Relaxed structures: P-3m1 CaO2H2(0001) on C2/m MnPS3(001)

3 cells of CaO2H2(0001) on 1 of MnPS3(001), with [1-100] along [1-10]; the film is strained by −2.6% and −2.6% in the plane and +1.7% along its normal. The learned potential PET-MAD placed the film on the substrate, for up to three pairs of terminations. DFT then relaxed up to 6 Å on each side of the interface, with the rest of the substrate held and the rest of the film rigid, and the same atoms of each slab alone.

The interface (12 Ca, 24 H, 6 Mn, 24 O, 6 P and 18 S atoms), relaxed in r2SCAN+rVV10:
90
Lattice="3.0137 -5.2192 0 6.0274 0 0 0 0 50.4" pbc="T T F"
S 3.032 -3.523 6.678
S 6.046 -1.696 6.678
S 3.108 0 6.686
P 5.069 0 7.197
Mn 5.066 -3.475 8.295
Mn 2.052 -1.744 8.295
P 5.063 0 9.392
S 7.1 -3.523 9.912
S 4.086 -1.696 9.912
S 0.997 0 9.904
S 5.019 -3.523 13.174
S 2.006 -1.696 13.174
S 5.095 0 13.182
P 1.029 0 13.694
Mn 7.054 -3.475 14.791
Mn 4.04 -1.744 14.791
P 1.023 0 15.889
S 3.06 -3.523 16.409
S 6.074 -1.696 16.409
S 2.985 0 16.401
S 4.064 -5.218 19.668
S 7.009 -3.521 19.659
S 3.998 -1.701 19.658
P 3.017 -0.002 20.178
Mn 3.012 -3.474 21.277
Mn 6.03 -1.744 21.277
P 3.013 -0.006 22.376
S 5.047 -3.523 22.893
S 2.032 -1.702 22.901
S 4.976 -0.002 22.891
H 3.989 -5.098 24.943
H 7.038 -3.53 24.94
H 4.18 -1.724 24.944
O 4.039 -5.186 25.896
O 7.051 -3.493 25.897
O 4.076 -1.727 25.896
Ca 2.043 -1.728 26.993
Ca 8.071 -5.207 27.094
Ca 5.056 -3.467 27.092
O 3.038 -3.45 28.24
O 6.08 -1.727 28.241
O 3.038 -0.003 28.24
H 2.962 -3.329 29.193
H 6.229 -1.74 29.193
H 2.96 -0.142 29.19
H 3.984 -5.109 29.762
H 6.999 -3.608 29.763
H 4.19 -1.745 29.762
O 7.069 -3.484 30.716
O 4.055 -1.744 30.716
O 1.041 -0.004 30.716
Ca 5.06 -3.484 31.902
Ca 2.046 -1.745 31.902
Ca 5.06 -0.005 31.902
O 3.049 -3.485 33.088
O 6.063 -1.745 33.088
O 3.049 -0.006 33.088
H 3.05 -3.486 34.055
H 6.064 -1.747 34.055
H 3.05 -0.007 34.055
H 7.07 -3.484 34.559
H 4.056 -1.744 34.559
H 1.043 -0.005 34.559
O 7.069 -3.484 35.525
O 4.055 -1.744 35.525
O 1.041 -0.004 35.525
Ca 5.06 -3.484 36.712
Ca 2.046 -1.745 36.712
Ca 5.06 -0.005 36.712
O 3.049 -3.485 37.897
O 6.063 -1.745 37.897
O 3.049 -0.006 37.897
H 3.051 -3.484 38.859
H 6.064 -1.745 38.859
H 3.051 -0.005 38.859
H 7.066 -3.482 39.433
H 4.053 -1.742 39.433
H 1.039 -0.003 39.433
O 7.068 -3.483 40.394
O 4.055 -1.744 40.394
O 1.041 -0.004 40.394
Ca 5.059 -3.484 41.582
Ca 2.046 -1.744 41.582
Ca 5.059 -0.004 41.582
O 3.048 -3.483 42.751
O 6.061 -1.744 42.751
O 3.048 -0.004 42.751
H 3.056 -3.491 43.708
H 6.07 -1.752 43.708
H 3.056 -0.012 43.708

The strained slab of P-3m1 CaO2H2(0001) alone (12 Ca, 24 H and 24 O atoms), relaxed in r2SCAN+rVV10:
60
Lattice="3.0137 -5.2192 0 6.0274 0 0 0 0 32" pbc="T T F"
H 7.072 -3.491 6.607
H 4.058 -1.751 6.607
H 1.045 -0.011 6.607
O 7.068 -3.49 7.564
O 4.054 -1.75 7.564
O 1.041 -0.011 7.564
Ca 5.059 -3.49 8.736
Ca 2.046 -1.75 8.736
Ca 5.059 -0.011 8.736
O 3.05 -3.49 9.918
O 6.064 -1.75 9.918
O 3.05 -0.01 9.918
H 3.05 -3.491 10.881
H 6.064 -1.752 10.881
H 3.05 -0.012 10.881
H 7.069 -3.491 11.446
H 4.055 -1.752 11.446
H 1.041 -0.012 11.446
O 7.069 -3.49 12.409
O 4.055 -1.75 12.409
O 1.041 -0.011 12.409
Ca 5.06 -3.491 13.595
Ca 2.046 -1.751 13.595
Ca 5.06 -0.011 13.595
O 3.049 -3.491 14.78
O 6.063 -1.752 14.78
O 3.049 -0.012 14.78
H 3.05 -3.493 15.747
H 6.064 -1.753 15.747
H 3.05 -0.013 15.747
H 7.07 -3.49 16.251
H 4.056 -1.751 16.251
H 1.043 -0.011 16.251
O 7.069 -3.49 17.218
O 4.055 -1.75 17.218
O 1.041 -0.011 17.218
Ca 5.06 -3.491 18.404
Ca 2.046 -1.751 18.404
Ca 5.06 -0.011 18.404
O 3.049 -3.491 19.59
O 6.063 -1.752 19.59
O 3.049 -0.012 19.59
H 3.051 -3.49 20.551
H 6.064 -1.751 20.551
H 3.051 -0.011 20.551
H 7.066 -3.488 21.126
H 4.053 -1.748 21.126
H 1.039 -0.009 21.126
O 7.068 -3.49 22.087
O 4.055 -1.75 22.087
O 1.041 -0.01 22.087
Ca 5.059 -3.49 23.275
Ca 2.046 -1.75 23.275
Ca 5.059 -0.011 23.275
O 3.048 -3.49 24.444
O 6.061 -1.75 24.444
O 3.048 -0.01 24.444
H 3.056 -3.498 25.4
H 6.07 -1.758 25.4
H 3.056 -0.018 25.4
